Relaxed structures from a DFT study of the reaction NH3(g) + CH3* → NH2* + CH4(g) (exchange with a surface group; the molecule's H atom bonds to the surface group's C atom, and the rest of the molecule stays on the surface) at a surface Ga atom on otherwise H-covered In0.25Ga0.75N(0001)

They can include metastable forms and reference structures, such as a clean host or a free molecule. Learned potentials proposed many of the starting structures, and made any amorphous part.

A slab (B3CF9Ga36H23In12N49), relaxed in r2SCAN+rVV10 with the first 45 atoms held:
133
Lattice="11.3176 0 0 -5.6588 9.8013 0 0 0 27.5" pbc="T T F"
F 3.195 1.156 6
F 8.719 2.189 6
F -0.597 3.19 6
F -2.464 4.423 6
F 3.061 5.456 6
F 5.062 6.457 6
F 3.195 7.69 6
F -2.598 8.723 6
F -0.596 9.724 6
B 3.772 0 6.457
B -1.886 3.267 6.457
B 3.773 6.534 6.457
H 9.431 0 6.987
H 0.943 1.634 6.987
H 6.602 1.634 6.987
H 3.772 3.267 6.987
H 0.943 4.901 6.987
H 6.602 4.901 6.987
H -1.886 6.534 6.987
H -4.716 8.168 6.987
H 0.943 8.168 6.987
N 3.772 0 7.997
N 9.431 0 7.997
N 0.943 1.634 7.997
N 6.602 1.634 7.997
N -1.886 3.267 7.997
N 3.772 3.267 7.997
N 0.943 4.901 7.997
N 6.602 4.901 7.997
N -1.886 6.534 7.997
N 3.773 6.534 7.997
N -4.716 8.168 7.997
N 0.943 8.168 7.997
Ga 1.886 0 8.648
Ga 7.545 0 8.648
Ga -0.943 1.634 8.648
In 4.716 1.634 8.648
Ga 1.886 3.267 8.648
Ga 7.545 3.267 8.648
Ga -0.943 4.901 8.648
In 4.716 4.901 8.648
In -3.772 6.534 8.648
Ga 1.886 6.534 8.648
Ga -0.943 8.168 8.648
Ga 4.716 8.168 8.648
N 4.671 8.033 10.543
N 1.912 0.111 10.595
N -0.871 1.748 10.595
N 1.888 3.305 10.6
N 7.622 3.361 10.586
N -0.908 4.928 10.622
N 1.864 6.504 10.636
N -0.992 8.163 10.623
N 1.793 9.682 10.556
N 4.555 1.647 10.767
N 4.737 4.86 10.831
N -3.678 6.417 10.751
Ga 0.975 1.695 11.269
In 6.578 1.661 11.336
Ga -1.847 3.322 11.261
Ga 0.94 4.884 11.27
Ga -1.842 6.512 11.31
Ga 3.748 6.506 11.294
Ga 0.879 8.111 11.255
Ga -1.921 9.798 11.316
In 3.784 9.794 11.321
Ga 3.707 3.27 11.352
Ga 6.649 4.883 11.352
In -4.697 8.157 11.357
N 0.945 1.61 13.239
N 0.882 4.763 13.229
N 3.832 6.689 13.23
N 0.8 8.193 13.197
N 3.658 3.182 13.281
N 9.432 3.244 13.267
N 6.768 4.919 13.28
N -1.862 6.527 13.267
N -1.924 9.794 13.311
N 9.562 0.014 13.439
N 6.522 1.782 13.434
N -4.677 8.161 13.463
Ga 1.85 0.018 13.931
Ga -0.879 1.654 13.93
Ga 4.657 1.662 13.937
Ga -0.95 4.901 13.871
Ga -0.991 8.149 13.9
Ga 1.844 3.21 13.96
Ga 7.561 3.311 13.957
In 4.749 4.892 13.967
Ga -3.709 6.53 13.974
In 1.847 6.518 14.02
Ga 4.777 8.184 14.046
In 7.521 0.016 14.112
N -1.019 4.953 15.834
N 1.859 0.006 15.901
N 4.704 1.635 15.917
N -0.852 1.755 15.903
N 1.959 3.182 15.883
N 7.545 3.301 15.935
N 7.544 6.513 15.897
N -1.042 8.159 15.879
N 4.795 8.091 15.978
Ga 3.741 0.015 16.133
Ga -1.894 3.312 16.145
N 4.759 4.855 16.104
N 7.492 0.125 16.203
N 2.003 6.55 16.153
Ga 1.009 1.651 16.621
Ga -1.957 6.532 16.588
Ga 3.872 6.505 16.57
Ga -4.651 8.126 16.596
Ga 6.556 1.731 16.706
Ga 3.764 3.225 16.685
Ga 6.656 4.93 16.681
In 9.519 0.047 16.909
In 0.923 4.81 16.865
In 0.857 8.201 17.004
H -1.823 6.519 18.139
H 0.949 1.6 18.176
H 6.448 1.922 18.248
H 6.745 4.965 18.241
H -4.624 8.149 18.168
H 0.713 4.751 18.576
N 4.034 6.576 18.629
H 3.996 9.775 18.633
C 3.711 3.134 18.662
H 0.752 8.097 18.725
H 4.866 7.113 18.877
H 3.581 2.101 18.994
H 4.148 5.634 19
H 4.66 3.482 19.08
H 2.882 3.703 19.09
H 3.234 7.006 19.086

A slab (B3F9Ga36H19In12N49), relaxed in r2SCAN+rVV10 with the first 45 atoms held:
128
Lattice="11.3176 0 0 -5.6588 9.8013 0 0 0 27.5" pbc="T T F"
F 3.195 1.156 6
F 8.719 2.189 6
F -0.597 3.19 6
F -2.464 4.423 6
F 3.061 5.456 6
F 5.062 6.457 6
F 3.195 7.69 6
F -2.598 8.723 6
F -0.596 9.724 6
B 3.772 0 6.457
B -1.886 3.267 6.457
B 3.773 6.534 6.457
H 9.431 0 6.987
H 0.943 1.634 6.987
H 6.602 1.634 6.987
H 3.772 3.267 6.987
H 0.943 4.901 6.987
H 6.602 4.901 6.987
H -1.886 6.534 6.987
H -4.716 8.168 6.987
H 0.943 8.168 6.987
N 3.772 0 7.997
N 9.431 0 7.997
N 0.943 1.634 7.997
N 6.602 1.634 7.997
N -1.886 3.267 7.997
N 3.772 3.267 7.997
N 0.943 4.901 7.997
N 6.602 4.901 7.997
N -1.886 6.534 7.997
N 3.773 6.534 7.997
N -4.716 8.168 7.997
N 0.943 8.168 7.997
Ga 1.886 0 8.648
Ga 7.545 0 8.648
Ga -0.943 1.634 8.648
In 4.716 1.634 8.648
Ga 1.886 3.267 8.648
Ga 7.545 3.267 8.648
Ga -0.943 4.901 8.648
In 4.716 4.901 8.648
In -3.772 6.534 8.648
Ga 1.886 6.534 8.648
Ga -0.943 8.168 8.648
Ga 4.716 8.168 8.648
N 4.669 8.037 10.54
N 1.909 0.107 10.594
N -0.872 1.744 10.595
N 1.889 3.304 10.603
N 7.625 3.357 10.585
N -0.91 4.927 10.619
N 1.86 6.505 10.632
N -0.991 8.162 10.62
N 1.797 9.682 10.556
N -3.677 6.421 10.748
N 4.557 1.649 10.774
N 4.737 4.863 10.84
Ga 0.971 1.691 11.265
In 6.586 1.657 11.337
Ga -1.843 3.319 11.266
Ga 0.936 4.888 11.265
Ga 6.662 4.882 11.345
Ga -1.841 6.512 11.311
Ga 3.741 6.517 11.287
Ga 0.879 8.115 11.259
Ga -1.924 9.792 11.307
In 3.784 9.791 11.338
Ga 3.707 3.271 11.356
In -4.704 8.154 11.365
N 0.939 1.608 13.235
N 0.876 4.769 13.22
N 3.816 6.712 13.218
N 0.801 8.201 13.195
N 3.66 3.187 13.307
N 9.434 3.238 13.267
N 6.791 4.917 13.27
N -1.86 6.528 13.263
N -1.932 9.785 13.301
N 6.527 1.774 13.437
N 9.561 0.011 13.456
N -4.689 8.156 13.468
Ga 1.84 0.012 13.933
Ga -0.883 1.65 13.949
Ga 4.664 1.628 13.888
Ga 1.812 3.216 13.926
Ga -0.954 4.901 13.882
In 4.773 4.948 13.905
Ga -0.988 8.144 13.901
Ga 7.569 3.306 13.967
Ga -3.701 6.535 13.982
In 1.839 6.521 14.036
In 7.525 0.008 14.142
Ga 4.767 8.179 14.091
N -1.008 4.951 15.833
N 1.845 0.005 15.891
N 4.698 1.615 15.917
N -0.837 1.748 15.918
N 1.938 3.197 15.885
N 7.563 3.289 15.938
N 7.54 6.506 15.897
N -1.047 8.161 15.87
N 4.777 8.057 16.014
N 4.781 4.85 16.06
N 1.974 6.554 16.138
Ga -1.945 9.79 16.136
N 7.49 0.129 16.232
Ga -1.87 3.311 16.164
Ga 3.787 3.267 16.222
Ga 1.008 1.634 16.639
Ga -1.956 6.526 16.588
Ga -4.67 8.107 16.634
Ga 6.576 1.739 16.733
Ga 6.674 4.92 16.688
Ga 3.833 6.481 16.743
In 0.94 4.854 16.943
In 9.528 0.02 16.957
In 0.854 8.194 17.027
H -1.818 6.516 18.135
H 1.042 1.614 18.189
H 6.744 4.932 18.238
H -4.544 8.188 18.182
H 6.346 1.982 18.252
N 3.671 6.042 18.547
H 0.559 4.554 18.582
H 9.658 0.116 18.667
H 0.627 8.126 18.729
H 4.54 5.851 19.033
H 3.126 6.661 19.137
